Relaxed structures from a DFT study of these cases:
- acetone adsorbed on amorphous Al2O3 with 7.2 OH per nm²
- the reaction acetone → acetone* (bound by its C and its O) on amorphous Al2O3 with 7.2 OH per nm²
- the reaction acetone → C3H5O* + H* (as an enolate) on amorphous Al2O3 with 7.2 OH per nm²
- the reaction O-H* + acetone → O-(acetone·H)* on amorphous Al2O3 with 7.2 OH per nm²

They can include metastable forms and reference structures, such as a clean host or a free molecule. Learned potentials proposed many of the starting structures, and made any amorphous part.

A slab (Al36H14O61), relaxed in r2SCAN+rVV10 with the first 52 atoms held:
111
Lattice="10.3634 0 0 -0.0736 10.699 0 0 0 30" pbc="T T F"
H 0.559 4.656 6
H 9.607 0.713 6.198
H 5.632 10.403 6.731
O 0.467 5.129 6.828
O 9.748 10.666 6.761
H 9.216 6.821 7.071
O 5.081 10.394 7.52
H 5.85 3.325 7.611
H 1.074 0.032 7.696
O 8.667 6.339 7.703
O 9.895 2.857 7.856
O 7.309 9.059 7.923
O 7.394 1.112 8.008
O 5.21 2.731 8.013
O 2.407 3.369 8.13
Al 9.449 4.684 8.081
Al 1.776 5.05 8.104
O 2.843 6.349 8.106
Al 8.641 10.293 8.097
O 1.708 0.529 8.281
Al 1.059 2.227 8.485
Al 5.694 1.061 8.626
O 7.882 4.029 8.639
O 9.609 8.793 8.656
Al 8.473 2.212 8.85
Al 5.698 9.097 8.78
Al 8.071 7.672 8.858
O 3.776 9.044 9.201
Al 3.864 3.176 9.336
O 0.419 4.942 9.326
O 9.387 0.712 9.424
Al 3.141 7.388 9.432
O 4.031 1.361 9.509
O 6.329 7.542 9.528
Al 2.936 10.63 9.5
O 5.972 10.427 9.972
Al 6.879 4.149 10.114
O 0.801 2.328 10.245
O 5.134 4.168 10.174
Al 10.305 8.272 10.16
O 1.593 7.613 10.329
O 9.011 7.104 10.36
O 7.605 2.534 10.503
O 2.728 4.054 10.619
Al 0.226 0.58 10.739
O 4.096 6.629 10.674
Al 0.954 4.024 10.782
O 1.936 10.629 10.955
O 7.274 5.504 11.122
Al 5.875 6.843 11.183
O 9.971 9.604 11.252
Al 4.009 4.947 11.604
Al 5.879 10.119 11.64
Al 8.894 5.928 11.706
O 10.069 4.556 11.956
Al 8.005 1.818 12.092
Al 1.99 7.277 12.082
O 9.725 1.312 12.203
O 6.37 8.452 12.196
O 4.381 10.546 12.496
O 6.868 0.555 12.583
O 2.481 5.653 12.57
O 5.236 5.974 12.62
O 0.28 7.436 12.671
Al 2.549 10.4 12.684
O 4.489 3.603 12.809
Al 10.101 9.14 12.903
O 2.749 8.532 13.067
O 7.598 3.122 13.168
O 2.305 1.442 13.301
O 8.628 5.931 13.514
O 0.893 10.243 13.521
Al 0.378 1.23 13.713
Al 3.507 2.551 13.801
Al 6.011 3.35 13.804
Al 9.711 4.35 13.833
Al 7.074 8.516 13.876
Al 5.368 0.239 14.03
O 8.824 8.624 13.967
Al 2.263 5.397 14.303
Al 5.146 6.158 14.324
O 0.226 2.891 14.354
O 5.064 1.916 14.5
O 0.564 5.529 14.549
Al 9.958 7.049 14.461
O 2.591 3.717 14.812
O 6.502 7.154 14.805
O 6.626 9.999 14.79
H 1.635 3.345 14.867
O 6.039 4.728 14.933
O 3.501 6.558 14.884
Al 2.854 8.35 14.936
O 3.897 10 14.901
O 9.439 0.839 14.952
Al 7.66 5.626 15.103
O 0.992 8.058 15.178
O 8.651 4.148 15.349
Al 8.045 10.656 15.682
Al 9.278 2.522 15.79
O 8.862 6.755 15.941
H 3.923 10.067 15.872
H 0.823 8.392 16.068
O 7.654 1.585 16.339
H 8.57 7.597 16.348
O 3.046 8.619 16.688
O 8.454 9.396 16.812
H 6.999 1.879 16.971
O 10.229 2.628 17.224
H 3.011 7.879 17.293
H 0.141 1.856 17.713
H 8.634 9.586 17.732

A slab (Al36C3H20O62), relaxed in r2SCAN+rVV10 with the first 52 atoms held:
121
Lattice="10.3634 0 0 -0.0736 10.699 0 0 0 30" pbc="T T F"
H 0.559 4.656 6
H 9.607 0.713 6.198
H 5.632 10.403 6.731
O 0.467 5.129 6.828
O 9.748 10.666 6.761
H 9.216 6.821 7.071
O 5.081 10.394 7.52
H 5.85 3.325 7.611
H 1.074 0.032 7.696
O 8.667 6.339 7.703
O 9.895 2.857 7.856
O 7.309 9.059 7.923
O 7.394 1.112 8.008
O 5.21 2.731 8.013
O 2.407 3.369 8.13
Al 9.449 4.684 8.081
Al 1.776 5.05 8.104
O 2.843 6.349 8.106
Al 8.641 10.293 8.097
O 1.708 0.529 8.281
Al 1.059 2.227 8.485
Al 5.694 1.061 8.626
O 7.882 4.029 8.639
O 9.609 8.793 8.656
Al 8.473 2.212 8.85
Al 5.698 9.097 8.78
Al 8.071 7.672 8.858
O 3.776 9.044 9.201
Al 3.864 3.176 9.336
O 0.419 4.942 9.326
O 9.387 0.712 9.424
Al 3.141 7.388 9.432
O 4.031 1.361 9.509
O 6.329 7.542 9.528
Al 2.936 10.63 9.5
O 5.972 10.427 9.972
Al 6.879 4.149 10.114
O 0.801 2.328 10.245
O 5.134 4.168 10.174
Al 10.305 8.272 10.16
O 1.593 7.613 10.329
O 9.011 7.104 10.36
O 7.605 2.534 10.503
O 2.728 4.054 10.619
Al 0.226 0.58 10.739
O 4.096 6.629 10.674
Al 0.954 4.024 10.782
O 1.936 10.629 10.955
O 7.274 5.504 11.122
Al 5.875 6.843 11.183
O 9.971 9.604 11.252
Al 4.009 4.947 11.604
Al 8.893 5.942 11.709
Al 5.894 10.143 11.652
O 10.032 4.521 11.919
Al 8.037 1.84 12.101
Al 1.985 7.262 12.07
O 9.735 1.302 12.204
O 6.361 8.46 12.206
O 4.385 10.553 12.511
O 6.86 0.622 12.578
O 2.452 5.63 12.561
O 5.227 5.973 12.614
O 0.273 7.41 12.644
Al 2.552 10.383 12.681
O 4.523 3.583 12.798
Al 10.097 9.111 12.903
O 2.757 8.513 13.047
O 2.292 1.443 13.327
O 7.744 3.139 13.296
O 8.61 5.913 13.489
O 0.905 10.214 13.501
Al 0.384 1.196 13.711
Al 3.527 2.541 13.794
Al 6.052 3.342 13.81
Al 9.534 4.311 13.751
Al 7.054 8.458 13.892
O 8.803 8.592 13.946
Al 5.344 0.217 14.064
O 0.055 2.854 14.348
Al 2.188 5.385 14.29
Al 5.13 6.122 14.315
Al 9.878 6.974 14.411
O 5.083 1.91 14.501
O 0.481 5.433 14.546
O 2.588 3.709 14.806
O 6.627 9.98 14.771
O 6.019 4.696 14.921
O 3.468 6.512 14.862
O 6.416 7.168 14.885
Al 2.83 8.303 14.909
O 3.877 9.976 14.91
O 9.494 0.697 14.978
H 1.683 3.33 14.974
O 0.975 7.969 15.121
O 8.669 4.22 15.592
Al 7.392 5.72 15.685
Al 8.038 10.59 15.692
Al 9.311 2.355 15.762
H 3.875 10.005 15.885
O 8.88 6.79 15.957
H 0.869 8.166 16.062
H 9.346 4.583 16.195
O 7.707 1.575 16.304
H 8.671 7.639 16.41
O 2.965 8.553 16.673
H 7.122 2.023 16.944
O 8.374 9.354 16.861
H 4.302 4.842 17.04
O -0.005 2.672 17.097
H 3.247 7.824 17.225
O 6.854 5.582 17.351
H 8.72 9.555 17.729
C 6.219 4.579 17.949
H 10.242 2.344 17.985
C 4.732 4.745 18.04
C 6.862 3.515 18.479
H 7.945 3.486 18.486
H 4.253 3.911 18.55
H 4.51 5.669 18.582
H 6.317 2.78 19.057
